Relaxed surfaces of AlCd4Se16Mg10Tl2In (Pm)

Miller indices refer to the conventional cell with roughly a = 7.3 Å, b = 4.2 Å, c = 30.8 Å, beta = 90.1°. A slab's termination, or an adsorbate's site, needn't be the most stable one. Unless it was free, the lattice is the bulk crystal's, which may come from another functional.

A (001) slab (1 Al, 4 Cd, 1 In, 10 Mg, 16 Se and 2 Tl atoms), relaxed in r2SCAN with the first 24 atoms held:
34
Lattice="4.1823 0 0 0 7.2618 0 0 0 45.1254" pbc="T T F"
Se 0 2.975 13.119
Se 2.091 6.751 13.051
Mg 2.091 1.837 14.05
Cd 0 5.461 13.98
Se 2.091 1.816 16.633
Se 0 5.473 16.637
Mg 0 3.056 17.458
Mg 2.091 6.657 17.493
Se 0 3.153 20.034
Se 2.091 6.53 20.103
Al 0 5.379 21.094
Cd 2.091 1.852 21.233
Cd 0 5.392 23.718
In 2.091 1.839 23.956
Se 0 0.555 25.094
Se 2.091 4.252 25.072
Mg 2.091 4.242 27.638
Mg 0 0.581 27.676
Se 2.091 1.815 28.481
Se 0 5.432 28.549
Cd 2.091 1.814 31.125
Mg 0 5.426 31.113
Se 2.091 4.286 32.049
Se 0 0.528 32.088
Tl 2.091 1.974 7.598
Se 0 0.698 9.538
Se 2.091 4.229 9.608
Mg 2.091 6.657 10.456
Mg 0 3.097 10.579
Mg 2.091 4.163 34.586
Mg 0 0.618 34.686
Se 0 3.036 35.563
Se 2.091 6.574 35.602
Tl 0 5.315 37.551

A (001) slab (1 Al, 4 Cd, 1 In, 10 Mg, 16 Se and 2 Tl atoms), relaxed in r2SCAN with the first 22 atoms held:
34
Lattice="4.1823 0 0 0 7.2618 0 0 0 42.7892" pbc="T T F"
Cd 0 5.461 11.644
Mg 2.091 1.837 11.713
Se 2.091 1.816 14.297
Se 0 5.473 14.3
Mg 0 3.056 15.122
Mg 2.091 6.657 15.157
Se 0 3.153 17.698
Se 2.091 6.53 17.767
Al 0 5.379 18.758
Cd 2.091 1.852 18.897
Cd 0 5.392 21.382
In 2.091 1.839 21.62
Se 2.091 4.252 22.735
Se 0 0.555 22.758
Mg 0 0.581 25.34
Mg 2.091 4.242 25.302
Se 2.091 1.815 26.145
Se 0 5.432 26.212
Cd 2.091 1.814 28.789
Mg 0 5.426 28.777
Se 2.091 4.286 29.713
Se 0 0.528 29.752
Se 0 0.592 7.36
Se 2.091 4.178 7.405
Mg 2.091 6.617 8.071
Mg 0 2.984 8.206
Se 2.091 6.751 10.714
Se 0 2.978 10.839
Mg 0 0.51 32.287
Mg 2.091 4.23 32.25
Se 0 2.984 33.175
Se 2.091 6.62 33.319
Tl 2.091 1.436 35.536
Tl 0 4.599 35.692

A (001) slab (1 Al, 4 Cd, 1 In, 10 Mg, 16 Se and 2 Tl atoms), relaxed in r2SCAN with the first 22 atoms held:
34
Lattice="4.1823 0 0 0 7.2618 0 0 0 42.7892" pbc="T T F"
Cd 0 5.461 11.644
Mg 2.091 1.837 11.713
Se 2.091 1.816 14.297
Se 0 5.473 14.3
Mg 0 3.056 15.122
Mg 2.091 6.657 15.157
Se 0 3.153 17.698
Se 2.091 6.53 17.767
Al 0 5.379 18.758
Cd 2.091 1.852 18.897
Cd 0 5.392 21.382
In 2.091 1.839 21.62
Se 2.091 4.252 22.735
Se 0 0.555 22.758
Mg 0 0.581 25.34
Mg 2.091 4.242 25.302
Se 2.091 1.815 26.145
Se 0 5.432 26.212
Cd 2.091 1.814 28.789
Mg 0 5.426 28.777
Se 2.091 4.286 29.713
Se 0 0.528 29.752
Se 0 0.615 7.401
Se 2.091 4.213 7.466
Mg 2.091 6.651 8.08
Mg 0 3.01 8.198
Se 2.091 6.748 10.728
Se 0 2.977 10.84
Mg 0 0.475 32.295
Mg 2.091 4.238 32.252
Se 0 2.965 33.133
Se 2.091 6.61 33.352
Tl 2.091 1.519 35.53
Tl 0 4.462 35.705
